Relaxed point defects in VTaB2 (Cmcm)

Each is one defect in a periodic cell, named by the atoms that it adds and removes. Nearby atoms may have rearranged, and its site needn't be the most stable one. Unless it was free, the lattice is the bulk crystal's, which may come from another functional.

Cu in place of one Ta atom (B40CuTa19V20), relaxed in PBEsol:
80
Lattice="0 0 -9.8298 0 10.3053 0 7.8925 -5.1527 4.9149" pbc="T T T"
B 0.003 0.856 -9.5
V 1.552 -0.541 -8.6
Ta 1.578 2.363 -8.6
V 0.003 4.641 -8.6
Cu 0.003 7.409 -8.601
B 3.15 0.839 -7.707
B 0.003 0.856 -7.7
B 1.564 5.999 -7.709
B 3.153 -0.853 -7.041
B 1.585 4.307 -7.039
B 0.003 9.513 -7.008
Ta 4.734 -2.369 -6.144
V 1.581 0.525 -6.138
V 4.742 0.511 -6.141
Ta 0.003 2.8 -6.143
Ta 3.164 2.784 -6.141
V 0.003 5.67 -6.148
V 3.157 5.664 -6.144
Ta 1.563 7.947 -6.145
B 3.153 -0.855 -5.247
B 6.314 -0.846 -5.246
B 1.583 4.308 -5.247
B 4.746 4.299 -5.244
B 0.003 9.471 -5.244
B 6.336 0.847 -4.576
B 0.003 0.867 -4.577
B 3.17 0.853 -4.579
B 1.582 6.006 -4.582
B 4.748 5.991 -4.578
Ta 6.321 -2.79 -3.685
V 1.586 -0.508 -3.685
V 4.741 -0.511 -3.685
Ta 1.585 2.373 -3.685
Ta 4.754 2.381 -3.685
V 0.003 4.639 -3.685
V 3.156 4.638 -3.685
V 6.347 4.612 -3.685
Ta 0.003 7.523 -3.685
Ta 3.163 7.515 -3.685
B 6.335 0.846 -2.794
B 0.003 0.867 -2.794
B 3.17 0.853 -2.791
B 1.582 6.006 -2.788
B 4.748 5.991 -2.792
B 3.153 -0.855 -2.123
B 6.314 -0.846 -2.124
B 1.583 4.307 -2.124
B 4.746 4.3 -2.126
B 0.003 9.471 -2.126
Ta 4.734 -2.369 -1.226
V 1.581 0.525 -1.232
V 4.742 0.511 -1.229
Ta 0.003 2.8 -1.227
Ta 3.165 2.784 -1.229
Ta 6.336 2.794 -1.23
V 0.003 5.669 -1.223
V 3.157 5.664 -1.226
V 6.318 5.678 -1.223
Ta 1.562 7.947 -1.225
B 0.003 9.513 -0.362
B 3.153 -0.853 -0.329
B 6.316 -0.845 -0.332
B 1.584 4.307 -0.332
B 4.746 4.297 -0.332
B 3.151 0.839 0.337
B 6.317 0.853 0.333
B 1.564 5.999 0.339
B 4.729 6.006 0.336
Ta 6.314 -2.78 1.23
V 4.743 -0.515 1.23
Ta 4.736 2.363 1.23
V 3.158 4.642 1.23
V 6.313 4.645 1.23
Ta 3.145 7.533 1.23
B 6.317 0.853 2.127
B 4.729 6.006 2.124
B 6.315 -0.845 2.791
B 4.746 4.297 2.792
Ta 6.336 2.794 3.691
V 6.318 5.678 3.683

Cu in place of one V atom (B40CuTa20V19), relaxed in PBEsol:
80
Lattice="0 0 -9.8298 0 10.3053 0 7.8925 -5.1527 4.9149" pbc="T T T"
B 0 0.863 -9.503
V 1.577 -0.518 -8.601
Ta 1.593 2.358 -8.601
Cu 0 4.624 -8.601
Ta 0 7.48 -8.601
B 0 0.863 -7.699
B 3.158 0.851 -7.706
B 1.604 6.01 -7.695
B 1.607 4.304 -7.052
B 3.155 -0.849 -7.043
B 0 9.456 -7.044
Ta 0 2.796 -6.169
V 0 5.662 -6.164
Ta 4.736 -2.367 -6.143
V 1.576 0.512 -6.143
V 4.736 0.514 -6.141
Ta 3.157 2.786 -6.144
V 3.157 5.667 -6.147
Ta 1.579 7.939 -6.143
B 3.147 -0.848 -5.254
B 1.579 4.304 -5.252
B 6.285 -0.848 -5.235
B 4.737 4.304 -5.244
B 0 9.456 -5.249
B 0 0.848 -4.583
B 3.145 0.855 -4.583
B 6.289 0.857 -4.592
B 1.576 5.998 -4.589
B 4.734 6.004 -4.581
Ta 6.299 -2.795 -3.686
V 1.579 -0.515 -3.686
V 4.679 -0.516 -3.686
Ta 1.573 2.371 -3.686
Ta 4.73 2.361 -3.686
V 0 4.642 -3.686
V 3.153 4.639 -3.686
V 6.315 4.635 -3.686
Ta 0 7.52 -3.686
Ta 3.147 7.517 -3.686
B 0 0.848 -2.79
B 3.145 0.855 -2.79
B 6.289 0.857 -2.78
B 1.576 5.998 -2.783
B 4.734 6.004 -2.791
B 3.147 -0.848 -2.118
B 6.285 -0.848 -2.137
B 1.579 4.304 -2.12
B 4.737 4.304 -2.128
B 0 9.456 -2.123
Ta 4.736 -2.367 -1.229
V 1.576 0.512 -1.229
V 4.736 0.514 -1.232
Ta 0 2.796 -1.203
Ta 3.157 2.786 -1.228
Ta 6.313 2.786 -1.229
V 0 5.662 -1.208
V 3.157 5.667 -1.226
V 6.316 5.665 -1.228
Ta 1.579 7.939 -1.229
B 3.155 -0.849 -0.33
B 6.314 -0.849 -0.337
B 1.607 4.304 -0.32
B 4.745 4.305 -0.339
B 0 9.456 -0.329
B 6.317 0.846 0.326
B 3.158 0.851 0.333
B 1.604 6.01 0.323
B 4.747 6.008 0.332
Ta 6.32 -2.781 1.229
V 4.739 -0.514 1.229
Ta 4.745 2.364 1.229
V 3.214 4.637 1.229
V 6.314 4.637 1.229
Ta 3.162 7.513 1.229
B 6.317 0.846 2.131
B 4.747 6.008 2.125
B 6.314 -0.849 2.795
B 4.745 4.305 2.797
Ta 6.313 2.786 3.686
V 6.316 5.665 3.686

Cu in place of one B atom (B39CuTa20V20), relaxed in PBEsol:
80
Lattice="0 0 -9.8298 0 10.3053 0 7.8925 -5.1527 4.9149" pbc="T T T"
Cu 0 0.904 -9.548
V 1.63 -0.56 -8.583
Ta 1.627 2.422 -8.566
V 0 4.639 -8.595
Ta 0 7.515 -8.594
B 3.159 0.848 -7.702
B 1.58 6.006 -7.702
B 0 0.865 -7.592
B 3.167 -0.853 -7.03
B 1.576 4.315 -7.027
B 0 9.455 -7.041
Ta 4.74 -2.37 -6.147
V 1.59 0.509 -6.132
V 4.732 0.518 -6.143
Ta 0 2.796 -6.128
Ta 3.155 2.782 -6.136
V 0 5.676 -6.138
V 3.165 5.669 -6.144
Ta 1.581 7.939 -6.138
B 6.312 -0.844 -5.251
B 4.724 4.299 -5.254
B 3.166 -0.854 -5.245
B 1.583 4.31 -5.243
B 0 9.448 -5.238
B 0 0.843 -4.575
B 3.164 0.848 -4.584
B 6.314 0.853 -4.584
B 1.582 6.005 -4.584
B 4.744 5.998 -4.58
Ta 6.265 -2.731 -3.651
V 1.586 -0.519 -3.691
V 4.742 -0.513 -3.686
Ta 1.581 2.366 -3.691
Ta 4.734 2.369 -3.686
V 0 4.644 -3.692
V 3.162 4.641 -3.687
V 6.262 4.593 -3.668
Ta 0 7.517 -3.691
Ta 3.158 7.515 -3.691
B 0 0.847 -2.772
B 3.173 0.848 -2.805
B 6.313 0.853 -2.787
B 1.581 6.004 -2.793
B 4.734 6 -2.787
B 3.176 -0.863 -2.135
B 6.316 -0.838 -2.112
B 1.592 4.316 -2.132
B 4.725 4.299 -2.115
B 0 9.446 -2.135
V 1.656 0.492 -1.282
Ta 0 2.855 -1.289
Ta 4.737 -2.371 -1.221
V 4.728 0.516 -1.229
Ta 3.152 2.783 -1.232
Ta 6.311 2.786 -1.223
V 0 5.675 -1.232
V 3.16 5.671 -1.228
V 6.303 5.662 -1.217
Ta 1.588 7.933 -1.237
B 0 9.341 -0.354
B 3.168 -0.853 -0.339
B 6.309 -0.843 -0.328
B 1.581 4.309 -0.336
B 4.727 4.299 -0.33
B 3.148 0.846 0.334
B 6.31 0.852 0.331
B 1.578 6.005 0.331
B 4.728 6.001 0.331
Ta 6.311 -2.787 1.224
V 4.73 -0.511 1.228
Ta 4.734 2.362 1.224
V 3.15 4.64 1.229
V 6.306 4.633 1.224
Ta 3.158 7.521 1.229
B 6.312 0.851 2.122
B 4.72 6.001 2.11
B 6.301 -0.836 2.783
B 4.716 4.29 2.78
V 6.237 5.644 3.633
Ta 6.305 2.781 3.678
